Relaxed point defects in LaCa3As3 (R3c)

Each is one defect in a periodic cell, named by the atoms that it adds and removes. Nearby atoms may have rearranged, and its site needn't be the most stable one. Unless it was free, the lattice is the bulk crystal's, which may come from another functional.

One interstitial H atom (As24Ca24HLa8, charge +1), loosely relaxed in r2SCAN+rVV10:
57
Lattice="12.7123 0 0 6.3561 -11.0091 0 6.3561 -3.6697 -10.4541" pbc="T T T"
As 13.528 -9.623 -9.818
As 10.315 -6.906 -9.778
As 14.296 -5.489 -9.815
Ca 21.337 -13.443 -9.596
Ca 15.832 -11.851 -9.492
Ca 19.947 -7.773 -9.511
La 6.38 -3.681 -9.441
As 18.261 -13.314 -8.514
As 21.489 -10.631 -8.457
As 17.496 -9.165 -8.501
Ca 16.721 -6.117 -8.258
Ca 11.877 -11.422 -8.205
Ca 9.587 -4.514 -8.186
La 12.725 -7.338 -8.109
H 22.503 -12.837 -7.606
As 14.287 -12.821 -7.174
As 7.095 -5.918 -7.216
As 16.675 -3.271 -7.174
Ca 15.072 -9.704 -6.87
Ca 9.484 -8.191 -6.89
Ca 13.551 -4.14 -6.878
La 19.05 -11.025 -6.801
As 11.923 -9.621 -5.896
As 15.112 -6.848 -5.892
As 11.11 -5.5 -5.874
Ca 18.18 -7.78 -5.583
Ca 10.363 -2.385 -5.567
Ca 9.588 -11.776 -5.495
La 6.438 -3.656 -5.425
As 16.692 -10.561 -4.568
As 7.95 -9.156 -4.572
As 13.532 -2.29 -4.598
Ca 13.6 -11.438 -4.273
Ca 8.706 -6.08 -4.251
La 12.716 -7.331 -4.191
Ca 15.82 -4.507 -4.223
As 5.553 -5.959 -3.278
As 8.733 -3.237 -3.273
As 4.779 -1.82 -3.259
Ca 15.956 -8.185 -2.953
Ca 11.839 -4.123 -2.974
La 19.085 -11.01 -2.886
Ca 10.383 -9.693 -2.932
As 13.514 -9.627 -1.969
As 10.339 -6.89 -1.958
As 14.299 -5.488 -1.931
Ca 7.234 -7.794 -1.656
Ca 9.488 -0.865 -1.688
La 6.341 -3.682 -1.555
Ca 2.348 -2.379 -1.637
As 8.747 -10.556 -0.655
As 11.908 -2.295 -0.681
As 17.48 -9.168 -0.627
Ca 9.594 -4.53 -0.381
Ca 5.454 -0.461 -0.363
La 12.71 -7.334 -0.265
Ca 4.009 -6.069 -0.329

One interstitial H atom (As24Ca24HLa8, charge -1), loosely relaxed in r2SCAN+rVV10:
57
Lattice="12.7123 0 0 6.3561 -11.0091 0 6.3561 -3.6697 -10.4541" pbc="T T T"
As 13.522 -9.63 -9.811
As 10.291 -6.897 -9.782
As 14.168 -5.553 -9.81
H 16.718 -4.137 -9.758
Ca 21.556 -13.473 -9.48
Ca 15.822 -11.859 -9.502
Ca 19.957 -7.799 -9.502
La 6.162 -3.686 -9.44
As 18.252 -13.302 -8.513
As 21.46 -10.579 -8.484
As 17.484 -9.15 -8.501
Ca 16.653 -5.904 -8.281
Ca 11.837 -11.455 -8.181
Ca 9.537 -4.49 -8.212
La 12.678 -7.362 -8.099
As 14.295 -12.812 -7.179
As 7.146 -5.947 -7.215
As 16.664 -3.172 -7.039
Ca 15.06 -9.712 -6.879
Ca 9.455 -8.179 -6.883
Ca 13.567 -4.113 -6.892
La 19.051 -11.01 -6.808
As 11.905 -9.637 -5.875
As 15.08 -6.866 -5.911
As 11.109 -5.49 -5.884
Ca 18.159 -7.754 -5.634
Ca 10.359 -2.37 -5.566
Ca 9.589 -11.81 -5.539
La 6.371 -3.653 -5.497
As 16.694 -10.541 -4.579
As 7.937 -9.133 -4.57
As 13.502 -2.272 -4.612
Ca 8.701 -6.033 -4.262
Ca 15.835 -4.492 -4.281
Ca 13.638 -11.459 -4.229
La 12.713 -7.349 -4.191
As 5.565 -5.93 -3.309
As 8.753 -3.198 -3.244
As 4.78 -1.793 -3.231
Ca 15.955 -8.165 -2.984
Ca 11.844 -4.141 -3.01
La 19.077 -11.002 -2.885
Ca 10.36 -9.711 -2.934
As 13.534 -9.635 -1.958
As 10.351 -6.889 -1.956
As 14.311 -5.515 -1.977
Ca 7.26 -7.762 -1.682
La 6.344 -3.654 -1.566
Ca 2.339 -2.374 -1.641
Ca 9.557 -0.867 -1.473
As 12.02 -2.36 -0.758
As 8.69 -10.551 -0.651
As 17.519 -9.034 -0.707
Ca 9.598 -4.524 -0.36
Ca 5.44 -0.441 -0.355
La 12.761 -7.364 -0.255
Ca 4.017 -6.048 -0.345

One interstitial H atom (As48Ca48HLa16, atomic moments summing to 0.5 μB), relaxed in r2SCAN+rVV10:
113
Lattice="0 14.6789 -5.2271 -12.7123 7.3394 5.2271 12.7123 7.3394 5.2271" pbc="T T T"
La 0.007 14.669 -4.19
Ca -2.336 12.312 -2.937
As 0.784 12.382 -1.965
As -2.383 15.137 -1.972
As 1.612 16.482 -1.984
Ca -5.483 14.216 -1.651
Ca 2.337 19.64 -1.654
La -0.002 7.331 -1.565
Ca 3.111 10.161 -1.646
La -6.363 18.341 -1.564
La 6.363 18.332 -1.574
As 4.747 12.833 -0.65
As -0.683 19.659 -0.747
As -3.981 11.479 -0.65
Ca -3.131 17.489 -0.352
Ca -0.882 10.545 -0.342
La -0.002 14.687 -0.267
Ca 4.017 15.976 -0.342
Ca 9.579 17.546 -0.297
As 0.797 5.043 0.618
As 1.601 9.174 0.65
As -5.578 16.029 0.65
As 3.974 18.812 0.646
As -4.885 20.092 0.633
As -2.374 7.807 0.652
As 7.129 16.051 0.662
As -8.781 18.794 0.653
As 7.951 20.18 0.658
H -2.356 21.527 0.692
Ca 3.14 2.83 0.951
Ca -5.423 6.868 1.014
La 6.358 11.001 1.046
Ca 2.332 12.314 0.96
Ca -3.223 13.84 0.965
Ca 9.484 13.851 0.964
Ca -11.829 17.891 0.96
Ca 0.89 17.888 0.967
La -0.159 21.995 1.03
Ca -3.888 23.225 0.969
Ca 8.689 23.319 0.966
La -6.362 11.003 1.051
As -0.771 12.41 1.933
As -1.601 16.516 1.948
As 5.558 23.384 1.949
As -3.966 4.142 1.975
As 4.77 5.491 1.957
As -10.325 15.134 1.967
As 2.391 15.153 1.962
As 11.121 16.534 1.995
As -7.151 23.381 1.956
Ca -0.869 3.192 2.231
Ca -2.413 19.778 2.177
Ca 3.178 21.19 2.242
Ca 4.004 8.631 2.285
Ca -3.127 10.169 2.265
Ca -7.246 14.206 2.274
Ca 5.469 14.218 2.28
Ca -9.489 21.176 2.272
La 0.006 7.339 2.352
La -6.409 18.316 2.365
La 6.345 18.351 2.353
As -5.55 8.7 3.277
As 7.144 8.712 3.266
As -8.717 11.467 3.264
As 3.977 11.48 3.26
As -4.756 12.838 3.269
As 7.954 12.834 3.268
As 0.781 19.727 3.252
As 1.585 23.854 3.267
As -2.42 22.524 3.409
Ca 9.486 6.5 3.578
Ca -11.827 10.554 3.565
Ca 0.913 10.573 3.564
La -0.002 14.692 3.65
Ca -4.021 15.985 3.567
Ca 8.691 15.973 3.592
Ca 3.132 17.517 3.582
Ca -5.495 21.558 3.586
Ca 2.33 26.978 3.567
Ca -3.148 6.465 3.756
As -1.543 9.288 4.52
As -3.989 18.832 4.55
As -10.331 7.806 4.559
As 2.352 7.796 4.573
As 11.115 9.171 4.569
As -7.155 16.039 4.58
As 5.574 16.041 4.587
As 4.747 20.168 4.557
As -0.791 27.068 4.569
Ca -0.921 17.923 4.832
Ca -7.26 6.882 4.877
Ca 5.457 6.871 4.881
Ca -2.327 12.303 4.88
Ca 10.371 12.313 4.894
Ca -9.479 13.831 4.884
Ca 3.228 13.843 4.889
Ca 4.005 23.3 4.879
La -6.315 10.977 4.983
La 6.351 11.016 4.973
La 0.004 22.024 4.969
As 0.799 12.399 5.88
As -2.389 15.149 5.868
As 1.587 16.527 5.875
Ca 3.118 10.149 6.189
Ca -5.467 14.214 6.188
Ca 2.336 19.641 6.188
As -3.96 11.464 7.189
As 4.762 12.84 7.183
As -0.796 19.721 7.171
Ca -0.879 10.555 7.503
Ca 4.019 15.976 7.493
Ca -3.123 17.517 7.495
La -0.004 14.692 7.569
